Relaxed structures: Fm-3m Cu(100) on P42/mnm ZnSb2O6(100)

13 cells of Cu(100) on 2 of ZnSb2O6(100), with [05-1] along [001]; the film is strained by +2.6% and +2.2% in the plane and −3.6% along its normal. The learned potential PET-MAD placed the film on the substrate, for up to three pairs of terminations. DFT then relaxed up to 6 Å on each side of the interface, with the rest of the substrate held and the rest of the film rigid, and the same atoms of each slab alone.

The interface (Cu91O96Sb32Zn16), relaxed in r2SCAN+rVV10:
235
Lattice="0 9.299 0 -9.3351 0 0 0 0 44.8" pbc="T T F"
O -6.393 2.947 7.286
O -1.725 2.947 7.286
O -6.387 6.352 7.287
O -1.719 6.352 7.287
O -6.223 0 7.448
O -1.555 0 7.448
Zn -6.763 4.65 8.125
Zn -2.095 4.65 8.125
Sb -6.948 1.566 8.435
Sb -2.281 1.566 8.435
Sb -6.947 7.731 8.435
Sb -2.28 7.731 8.435
O -8.048 0 9.15
O -3.381 0 9.15
O -8.093 3.003 9.229
O -3.426 3.003 9.229
O -8.093 6.295 9.227
O -3.425 6.295 9.227
O -5.669 1.577 9.899
O -1.002 1.577 9.899
O -5.625 4.65 9.853
O -0.957 4.65 9.853
O -5.67 7.724 9.9
O -1.003 7.724 9.9
Sb -4.685 3.098 10.734
Sb -0.017 3.098 10.734
Sb -4.685 6.203 10.733
Sb -0.017 6.203 10.733
Zn -9.304 0.002 10.788
Zn -4.637 0.002 10.788
O -8.449 4.651 11.605
O -3.781 4.651 11.605
O -8.39 1.612 11.656
O -3.723 1.612 11.656
O -8.39 7.689 11.656
O -3.722 7.689 11.656
O -6.107 0.001 12.211
O -1.44 0.001 12.211
O -6.064 3.051 12.168
O -1.397 3.051 12.168
O -6.064 6.248 12.169
O -1.396 6.248 12.169
Sb -7.001 1.559 13.086
Sb -2.334 1.559 13.086
Zn -7.001 4.65 13.086
Zn -2.334 4.65 13.086
Sb -7.001 7.74 13.086
Sb -2.334 7.74 13.086
O -7.886 0 13.971
O -3.218 0 13.971
O -7.931 3.04 14.016
O -3.264 3.04 14.016
O -7.931 6.259 14.016
O -3.264 6.259 14.016
O -5.598 1.609 14.49
O -0.93 1.609 14.49
O -5.552 4.65 14.535
O -0.885 4.65 14.535
O -5.598 7.689 14.49
O -0.93 7.689 14.49
Zn -4.668 0 15.42
Zn 0 0 15.42
Sb -4.668 3.091 15.42
Sb 0 3.091 15.42
Sb -4.668 6.208 15.42
Sb 0 6.208 15.42
O -8.405 1.609 16.35
O -3.737 1.609 16.35
O -8.45 4.65 16.304
O -3.783 4.65 16.304
O -8.405 7.689 16.35
O -3.737 7.689 16.35
O -6.071 3.04 16.823
O -1.404 3.04 16.823
O -6.071 6.259 16.823
O -1.404 6.259 16.823
O -6.117 0 16.869
O -1.449 0 16.869
Sb -7.001 1.559 17.754
Sb -2.334 1.559 17.754
Zn -7.001 4.65 17.754
Zn -2.334 4.65 17.754
Sb -7.001 7.74 17.754
Sb -2.334 7.74 17.754
O -7.886 0 18.638
O -3.218 0 18.638
O -7.931 3.04 18.684
O -3.264 3.04 18.684
O -7.931 6.259 18.684
O -3.264 6.259 18.684
O -5.598 1.609 19.157
O -0.93 1.609 19.157
O -5.552 4.65 19.203
O -0.885 4.65 19.203
O -5.598 7.689 19.157
O -0.93 7.689 19.157
Zn -4.668 0 20.087
Zn 0 0 20.087
Sb -4.668 3.091 20.087
Sb 0 3.091 20.087
Sb -4.668 6.208 20.087
Sb 0 6.208 20.087
O -8.409 1.605 20.989
O -3.732 1.622 21.043
O -8.46 4.658 20.977
O -3.768 4.657 20.989
O -8.423 7.682 21.005
O -3.736 7.687 21.026
O -1.45 0.025 21.509
O -1.392 3.048 21.499
O -6.082 3.067 21.486
O -6.076 6.225 21.517
O -1.38 6.269 21.51
O -6.122 9.297 21.495
Sb -7.006 1.577 22.389
Sb -2.311 1.577 22.443
Sb -7.016 7.731 22.371
Sb -2.295 7.778 22.387
Zn -7.171 4.642 22.532
Zn -2.195 4.643 22.474
O -7.876 9.282 23.22
O -3.225 -0.001 23.3
O -7.981 2.986 23.348
O -3.234 3.043 23.412
O -3.179 6.303 23.371
O -7.905 6.345 23.489
O -5.539 7.722 23.722
O -5.626 1.597 23.805
O -0.993 1.547 23.892
O -5.605 4.591 23.907
O -0.698 4.641 23.863
O -0.985 7.775 23.88
Zn -4.774 0.021 24.538
Zn -9.217 0.033 24.639
Sb -4.687 6.16 24.564
Sb -4.619 3.072 24.828
Sb -9.274 3.036 24.95
Sb -0.085 6.286 24.906
O -3.626 4.822 25.547
O -8.213 1.445 25.586
O -7.88 4.349 25.809
O -8.448 7.88 25.86
O -5.257 6.992 26.198
O -4.193 0.289 26.354
Cu -6.699 3.627 27.248
Cu -2.383 0.708 27.299
Cu -4.521 2.196 27.315
Cu -1.006 2.839 27.313
Cu -1.578 6.448 27.332
Cu -7.309 7.234 27.335
Cu -5.882 0.054 27.43
Cu -8.031 1.389 27.431
Cu -3.009 4.35 27.354
Cu -8.863 5.021 27.39
Cu -3.716 7.842 27.373
Cu -0.225 8.585 27.35
Cu -5.222 5.669 27.609
Cu -0.593 1.07 29.024
Cu -1.978 8.25 29.048
Cu -6.29 1.837 29.076
Cu -2.714 2.524 29.052
Cu -8.467 3.219 29.072
Cu -4.869 3.88 29.077
Cu -1.266 4.651 29.077
Cu -7.057 5.371 29.104
Cu -3.35 6.116 29.099
Cu -9.145 6.803 29.082
Cu -7.704 8.953 29.095
Cu -4.122 0.389 29.167
Cu -5.585 7.55 29.153
Cu -5.94 0.034 30.81
Cu -2.328 0.735 30.804
Cu -8.112 1.445 30.765
Cu -4.49 2.168 30.815
Cu -0.913 2.859 30.781
Cu -6.66 3.587 30.801
Cu -3.057 4.304 30.787
Cu -8.822 5.005 30.789
Cu -5.202 5.714 30.766
Cu -1.604 6.459 30.802
Cu -7.38 7.162 30.807
Cu -3.76 7.879 30.803
Cu -0.19 8.6 30.777
Cu -4.137 0.37 32.495
Cu -0.547 1.085 32.495
Cu -6.292 1.801 32.495
Cu -2.701 2.516 32.495
Cu -8.446 3.231 32.495
Cu -4.855 3.946 32.495
Cu -1.265 4.662 32.495
Cu -7.01 5.377 32.495
Cu -3.419 6.093 32.495
Cu -9.164 6.808 32.495
Cu -5.573 7.523 32.495
Cu -1.983 8.238 32.495
Cu -7.728 8.954 32.495
Cu -5.933 0.012 34.183
Cu -2.343 0.728 34.183
Cu -8.088 1.443 34.183
Cu -4.497 2.158 34.183
Cu -0.907 2.874 34.183
Cu -6.652 3.589 34.183
Cu -3.061 4.304 34.183
Cu -8.806 5.02 34.183
Cu -5.215 5.735 34.183
Cu -1.625 6.45 34.183
Cu -7.37 7.165 34.183
Cu -3.779 7.881 34.183
Cu -0.189 8.596 34.183
Cu -4.14 0.368 35.905
Cu -0.55 1.084 35.905
Cu -6.294 1.799 35.905
Cu -2.704 2.514 35.905
Cu -8.449 3.23 35.905
Cu -4.858 3.945 35.905
Cu -1.268 4.66 35.905
Cu -7.013 5.376 35.905
Cu -3.422 6.091 35.905
Cu -9.167 6.806 35.905
Cu -5.576 7.522 35.905
Cu -1.986 8.237 35.905
Cu -7.731 8.952 35.905
Cu -5.936 0.01 37.562
Cu -2.345 0.726 37.562
Cu -8.09 1.441 37.562
Cu -4.499 2.156 37.562
Cu -0.909 2.872 37.562
Cu -6.654 3.587 37.562
Cu -3.063 4.302 37.562
Cu -8.808 5.017 37.562
Cu -5.217 5.733 37.562
Cu -1.627 6.448 37.562
Cu -7.372 7.163 37.562
Cu -3.781 7.879 37.562
Cu -0.191 8.594 37.562

The strained slab of Fm-3m Cu(100) alone (Cu91), relaxed in r2SCAN+rVV10:
91
Lattice="0 9.299 0 -9.3351 0 0 0 0 24" pbc="T T F"
Cu -2.294 0.695 6.889
Cu -8.04 1.411 6.889
Cu -4.449 2.127 6.889
Cu -0.858 2.842 6.889
Cu -6.603 3.557 6.889
Cu -3.013 4.273 6.891
Cu -8.758 4.988 6.889
Cu -5.166 5.703 6.89
Cu -1.576 6.418 6.891
Cu -7.321 7.133 6.89
Cu -3.731 7.848 6.89
Cu -0.141 8.562 6.89
Cu -5.884 9.279 6.889
Cu -4.09 0.339 8.561
Cu -0.499 1.053 8.56
Cu -6.244 1.769 8.561
Cu -2.653 2.483 8.561
Cu -8.398 3.199 8.561
Cu -4.808 3.914 8.561
Cu -1.217 4.63 8.562
Cu -6.962 5.345 8.561
Cu -3.372 6.061 8.562
Cu -9.115 6.776 8.562
Cu -5.526 7.491 8.562
Cu -1.935 8.207 8.562
Cu -7.68 8.922 8.56
Cu -2.294 0.696 10.282
Cu -8.039 1.411 10.282
Cu -4.448 2.126 10.282
Cu -0.858 2.841 10.282
Cu -6.603 3.557 10.283
Cu -3.012 4.272 10.282
Cu -8.757 4.987 10.283
Cu -5.167 5.703 10.283
Cu -1.576 6.418 10.282
Cu -7.321 7.134 10.282
Cu -3.73 7.849 10.283
Cu -0.139 8.565 10.282
Cu -5.885 9.28 10.282
Cu -4.089 0.338 12.001
Cu -0.499 1.053 12.001
Cu -6.243 1.769 12.001
Cu -2.653 2.484 12.001
Cu -8.398 3.199 12.001
Cu -4.807 3.915 12.001
Cu -1.217 4.63 12.001
Cu -6.961 5.345 12.001
Cu -3.371 6.061 12.001
Cu -9.116 6.776 12.001
Cu -5.525 7.491 12.001
Cu -1.935 8.207 12.001
Cu -7.679 8.922 12.001
Cu -2.295 0.696 13.689
Cu -8.04 1.411 13.689
Cu -4.449 2.126 13.689
Cu -0.859 2.842 13.689
Cu -6.603 3.557 13.689
Cu -3.013 4.272 13.689
Cu -8.758 4.988 13.689
Cu -5.167 5.703 13.689
Cu -1.577 6.418 13.689
Cu -7.321 7.134 13.689
Cu -3.731 7.849 13.689
Cu -0.141 8.564 13.689
Cu -5.885 9.28 13.689
Cu -4.092 0.337 15.411
Cu -0.502 1.052 15.411
Cu -6.246 1.767 15.411
Cu -2.656 2.482 15.411
Cu -8.4 3.198 15.411
Cu -4.81 3.913 15.411
Cu -1.22 4.628 15.411
Cu -6.964 5.344 15.411
Cu -3.374 6.059 15.411
Cu -9.118 6.774 15.411
Cu -5.528 7.49 15.411
Cu -1.938 8.205 15.411
Cu -7.682 8.92 15.411
Cu -2.297 0.694 17.068
Cu -8.041 1.409 17.068
Cu -4.451 2.124 17.068
Cu -0.861 2.84 17.068
Cu -6.605 3.555 17.068
Cu -3.015 4.27 17.068
Cu -8.76 4.986 17.068
Cu -5.169 5.701 17.068
Cu -1.579 6.416 17.068
Cu -7.323 7.131 17.068
Cu -3.733 7.847 17.068
Cu -0.143 8.562 17.068
Cu -5.887 9.277 17.068
